Relaxed point defects in PITe2Be4 (I-42m)

Each is one defect in a periodic cell, named by the atoms that it adds and removes. Nearby atoms may have rearranged, and its site needn't be the most stable one. Unless it was free, the lattice is the bulk crystal's, which may come from another functional.

Te in place of one P atom (Be48I12P11Te25, charge +1), relaxed in r2SCAN+rVV10:
96
Lattice="-8.3161 -8.3161 -5.4781 8.3161 -8.3161 -5.4781 5.5441 -5.5441 10.9561" pbc="T T T"
Be 1.352 -15.281 -9.495
Te -0.001 -13.827 -8.173
Be 3.965 -15.012 -6.773
Be 1.612 -12.663 -6.766
P 2.772 -13.856 -5.469
I 0 -11.087 -5.469
I 5.527 -11.101 -5.481
Te -8.312 -8.319 -5.478
P -2.76 -8.319 -5.476
P 2.761 -8.319 -5.476
Be 3.927 -18.21 -4.185
Be -1.611 -12.7 -4.153
Be -1.596 -7.15 -4.154
Be 1.606 -15.017 -4.148
Be 3.916 -12.712 -4.122
Be -3.91 -9.466 -4.141
Be 1.599 -9.484 -4.15
Be 3.915 -7.171 -4.147
Be 6.964 -9.671 -4.02
Te 2.766 -16.629 -2.747
Te -0.008 -13.862 -2.739
Te 5.54 -13.87 -2.734
Te -2.774 -11.09 -2.739
Te 2.76 -11.09 -2.733
Te 8.315 -11.132 -2.705
Te -5.507 -8.318 -2.701
Te -0.001 -8.317 -2.733
Te 5.502 -8.323 -2.701
Te 2.772 -5.556 -2.743
Te -2.762 -5.541 -2.735
Be 6.694 -17.775 -1.334
Be 4.372 -15.471 -1.324
Be 1.153 -12.255 -1.326
Be 6.693 -12.284 -1.295
Be -1.162 -9.929 -1.328
Be 4.342 -9.937 -1.29
Be 9.902 -9.908 -1.313
Be 1.167 -6.72 -1.322
Be 6.719 -6.73 -1.305
Be -1.144 -4.402 -1.332
Be 4.4 -4.406 -1.348
P 5.543 -16.63 0.001
I 2.772 -13.87 -0.012
I 8.309 -13.869 0
P -0.007 -11.092 0.004
P 5.53 -11.099 0.009
P 11.078 -11.079 -0.01
I -2.769 -8.305 -0.005
I 2.761 -8.322 0.008
I 8.312 -8.319 -0.003
P 0.002 -5.555 0.002
P 5.547 -5.554 -0.002
I 2.79 -2.789 0.001
Be 4.398 -17.782 1.335
Be 1.195 -15.477 1.287
Be 6.709 -15.467 1.325
Be -1.183 -12.266 1.304
Be 4.373 -12.265 1.333
Be 9.891 -12.243 1.292
Be 1.158 -9.931 1.33
Be 6.691 -9.935 1.33
Be -1.169 -6.713 1.327
Be 4.378 -6.713 1.325
Be 1.153 -4.408 1.336
Te 2.778 -16.642 2.733
Te 8.318 -16.629 2.744
Te 0.035 -13.859 2.698
Te 5.543 -13.871 2.741
Te 11.045 -13.863 2.698
Te -2.774 -11.052 2.704
Te 2.769 -11.094 2.745
Te 8.304 -11.096 2.733
Te -0.002 -8.318 2.744
Te 5.536 -8.32 2.739
Te 2.772 -5.548 2.742
Be 12.508 -12.515 4.016
Be 9.455 -15.008 4.143
Be 1.632 -12.716 4.143
Be 9.458 -9.468 4.117
Be 7.152 -7.162 4.141
Be 3.923 -3.926 4.143
Be 3.943 -15.034 4.154
Be 7.143 -12.7 4.152
Be 3.933 -9.482 4.154
Be 1.608 -7.156 4.155
I 0.019 -11.073 5.485
I 5.548 -11.096 5.469
I 11.074 -11.075 5.472
P 2.778 -8.31 5.483
P 8.317 -8.322 5.467
I 5.54 -5.541 5.472
Be 1.632 -9.458 6.829
Be 7.159 -9.517 6.765
Be 3.954 -7.134 6.78
Te 5.544 -8.358 8.175
Be 6.896 -6.899 9.492

Te in place of one I atom (Be48I11P12Te25, charge -1), relaxed in r2SCAN+rVV10:
96
Lattice="-8.3161 -8.3161 -5.4781 8.3161 -8.3161 -5.4781 5.5441 -5.5441 10.9561" pbc="T T T"
Be 1.164 -15.472 -9.621
Te -0.002 -13.87 -8.214
Be 3.91 -15.018 -6.817
Be 1.615 -12.719 -6.816
P 2.754 -13.877 -5.474
I -0.003 -11.082 -5.478
I 5.536 -11.1 -5.478
P 2.773 -8.323 -5.477
Be 1.505 -15.127 -4.256
Be 3.911 -12.723 -4.152
Be 1.608 -9.488 -4.155
Be -1.607 -7.15 -4.156
Be 3.911 -18.245 -4.141
Be -1.621 -12.717 -4.138
Be -3.942 -9.465 -4.147
Be 7.154 -9.482 -4.146
Be 3.946 -7.171 -4.147
Te 2.761 -16.627 -2.741
Te 0 -13.873 -2.743
Te 5.539 -13.863 -2.74
Te -2.781 -11.086 -2.74
Te 2.77 -11.096 -2.74
Te 8.321 -11.079 -2.735
Te -5.554 -8.323 -2.737
Te -0.002 -8.319 -2.739
Te 5.554 -8.315 -2.734
Te 2.775 -5.551 -2.74
Te -2.775 -5.545 -2.74
Be 6.71 -17.795 -1.329
Be 4.375 -15.484 -1.335
Be 1.147 -12.26 -1.334
Be 6.695 -12.23 -1.343
Be -1.173 -9.926 -1.324
Be 4.402 -9.939 -1.341
Be 1.166 -6.712 -1.324
Be -1.169 -4.378 -1.326
Be 4.399 -4.402 -1.328
Be 9.822 -9.822 -1.223
Be 6.807 -6.807 -1.224
P 5.549 -16.632 -0.001
I 2.779 -13.856 0.004
I 8.316 -13.863 0
I -2.779 -13.846 0.001
P -0.003 -11.086 0.001
P 5.557 -11.076 0.007
P 11.071 -11.071 -0.003
I -2.765 -8.314 -0.001
I 2.766 -8.316 0.002
Te 8.312 -8.316 -0.002
P 5.556 -5.556 -0.005
P -0.002 -5.545 -0.005
I 2.779 -2.778 -0.003
P 0.004 -0.003 0
Be 6.808 -9.825 1.223
Be 4.398 -17.804 1.332
Be 1.172 -15.469 1.321
Be 6.714 -15.466 1.32
Be -1.167 -12.253 1.325
Be 4.4 -12.232 1.326
Be 9.93 -12.227 1.339
Be 1.167 -9.921 1.319
Be -1.169 -6.706 1.32
Be 4.401 -6.694 1.342
Be 1.148 -4.374 1.33
Te 2.777 -16.638 2.74
Te 8.318 -16.637 2.736
Te 0.003 -13.862 2.739
Te 5.548 -13.858 2.736
Te 11.09 -13.857 2.738
Te -2.774 -11.089 2.739
Te 2.777 -11.082 2.739
Te 8.309 -11.08 2.739
Te 0.002 -8.312 2.735
Te 5.552 -8.32 2.735
Te 2.769 -5.536 2.738
Be 1.614 -12.693 4.149
Be 7.17 -12.697 4.143
Be 3.942 -9.461 4.144
Be 9.481 -9.483 4.147
Be 7.152 -7.154 4.149
Be 3.941 -15.026 4.151
Be 9.484 -15.029 4.153
Be 12.698 -12.697 4.159
Be 1.607 -7.141 4.155
Be 3.909 -3.91 4.151
P 2.775 -13.86 5.475
I 0.011 -11.081 5.472
I 5.546 -11.089 5.479
I 11.096 -11.094 5.486
P 2.773 -8.307 5.477
P 8.318 -8.318 5.481
Be 1.614 -9.475 6.8
Be 7.159 -9.482 6.805
Be 3.942 -7.144 6.8
Te 5.548 -8.317 8.216
Be 6.714 -6.712 9.637
